Relaxed structures: BiClTe on MoTe2

In the stack, the two sheets are strained by up to about 3% to share a cell.

The stack (Bi3Cl3Mo4Te11), relaxed in r2SCAN+rVV10:
21
Lattice="7.2223 0 0 -3.6112 6.2547 0 0 0 24.7891" pbc="T T F"
Te -0.002 2.085 7.024
Te 3.612 2.085 7.024
Te -1.805 5.214 7.024
Te 1.806 5.21 7.024
Mo 3.616 0.003 8.795
Mo 7.22 0.001 8.794
Mo 1.805 3.122 8.797
Mo 5.415 3.129 8.796
Te -0.008 2.085 10.57
Te 3.613 2.086 10.575
Te -1.802 5.222 10.558
Te 1.808 5.202 10.565
Te 5.121 0.179 14.36
Te 1.521 2.257 14.356
Te -2.101 4.329 14.365
Bi 0.31 0.171 16.164
Bi 3.921 2.254 16.165
Bi 0.311 4.339 16.164
Cl 2.713 0.163 17.83
Cl -0.886 2.254 17.83
Cl 2.715 4.347 17.831
